Relaxed surfaces of ZrMgLi (P-3m1)

Miller indices refer to the conventional cell with roughly a = 3.1 Å, c = 15.4 Å. A slab's termination, or an adsorbate's site, needn't be the most stable one. Unless it was free, the lattice is the bulk crystal's, which may come from another functional.

A (0001) slab (2 Li, 2 Mg and 2 Zr atoms), relaxed in r2SCAN:
6
Lattice="3.1707 0 0 -1.5853 2.7459 0 0 0 28.0698" pbc="T T F"
Li 1.585 0.915 7.628
Mg 0 1.831 10.098
Zr 1.585 0.915 12.78
Zr 0 1.831 15.289
Mg 1.585 0.915 17.972
Li 0 1.831 20.441

A (0001) slab with H added as an adsorbate (1 H, 6 Li, 6 Mg and 6 Zr atoms), relaxed in r2SCAN with the first 12 atoms held:
19
Lattice="0 5.4918 0 -4.756 2.7459 0 0 0 28.0698" pbc="T T F"
Li -1.585 0.915 6.378
Li -3.171 3.661 6.378
Li 0 3.661 6.378
Mg -3.171 1.831 8.848
Mg 0 1.831 8.848
Mg -1.585 4.576 8.848
Zr -1.585 0.915 11.53
Zr -3.171 3.661 11.53
Zr 0 3.661 11.53
Zr -3.171 1.831 14.039
Zr 0 1.831 14.039
Zr -1.585 4.576 14.039
Mg 0 3.661 16.616
Mg -1.585 0.915 16.814
Mg -3.171 3.661 16.814
Li 0 2.078 19.219
Li -1.371 4.453 19.219
Li -3.385 7.199 19.219
H 0 3.661 20.078

A (0001) slab with H added as an adsorbate (1 H, 6 Li, 6 Mg and 6 Zr atoms), relaxed in r2SCAN with the first 12 atoms held:
19
Lattice="0 5.4918 0 -4.756 2.7459 0 0 0 28.0698" pbc="T T F"
Li -1.585 0.915 6.378
Li -3.171 3.661 6.378
Li 0 3.661 6.378
Mg -3.171 1.831 8.848
Mg 0 1.831 8.848
Mg -1.585 4.576 8.848
Zr -1.585 0.915 11.53
Zr -3.171 3.661 11.53
Zr 0 3.661 11.53
Zr -3.171 1.831 14.039
Zr 0 1.831 14.039
Zr -1.585 4.576 14.039
Mg -3.171 3.661 16.702
Mg 0 3.661 16.702
Mg -1.585 0.915 16.755
H -1.585 0.915 18.83
Li -3.093 1.786 19.125
Li -0.078 1.786 19.125
Li -1.585 4.666 19.125

A (0001) slab with S added as an adsorbate (6 Li, 6 Mg, 1 S and 6 Zr atoms), relaxed in r2SCAN with the first 12 atoms held:
19
Lattice="0 5.4918 0 -4.756 2.7459 0 0 0 28.0698" pbc="T T F"
Li -1.585 0.915 6.378
Li -3.171 3.661 6.378
Li 0 3.661 6.378
Mg -3.171 1.831 8.848
Mg 0 1.831 8.848
Mg -1.585 4.576 8.848
Zr -1.585 0.915 11.53
Zr -3.171 3.661 11.53
Zr 0 3.661 11.53
Zr -3.171 1.831 14.039
Zr 0 1.831 14.039
Zr -1.585 4.576 14.039
Mg -3.171 3.661 16.638
Mg 0 3.661 16.638
Mg -1.585 0.915 17.111
Li -3.498 2.019 19.197
Li -1.585 4.199 19.197
Li -4.429 4.765 19.197
S -1.585 0.915 19.756

A (0001) slab with S added as an adsorbate (6 Li, 6 Mg, 1 S and 6 Zr atoms), relaxed in r2SCAN with the first 12 atoms held:
19
Lattice="0 5.4918 0 -4.756 2.7459 0 0 0 28.0698" pbc="T T F"
Li -1.585 0.915 6.378
Li -3.171 3.661 6.378
Li 0 3.661 6.378
Mg -3.171 1.831 8.848
Mg 0 1.831 8.848
Mg -1.585 4.576 8.848
Zr -1.585 0.915 11.53
Zr -3.171 3.661 11.53
Zr 0 3.661 11.53
Zr -3.171 1.831 14.039
Zr 0 1.831 14.039
Zr -1.585 4.576 14.039
Mg -1.594 0.92 16.703
Mg 0 3.65 16.765
Mg -3.161 3.667 16.765
Li -0.129 1.717 19.365
Li -1.552 4.745 19.365
S -0.94 0.543 21.081
Li -3.031 1.75 21.335

A (0001) slab (6 Li, 6 Mg and 6 Zr atoms), relaxed in r2SCAN with the first 12 atoms held:
18
Lattice="0 5.4918 0 -4.756 2.7459 0 0 0 28.0698" pbc="T T F"
Li -1.585 0.915 6.378
Li -3.171 3.661 6.378
Li 0 3.661 6.378
Mg -3.171 1.831 8.848
Mg 0 1.831 8.848
Mg -1.585 4.576 8.848
Zr -1.585 0.915 11.53
Zr -3.171 3.661 11.53
Zr 0 3.661 11.53
Zr -3.171 1.831 14.039
Zr 0 1.831 14.039
Zr -1.585 4.576 14.039
Mg -1.585 0.915 16.739
Mg -3.171 3.661 16.738
Mg 0 3.661 16.738
Li -3.174 1.832 19.175
Li -4.753 4.578 19.175
Li -1.585 4.573 19.175
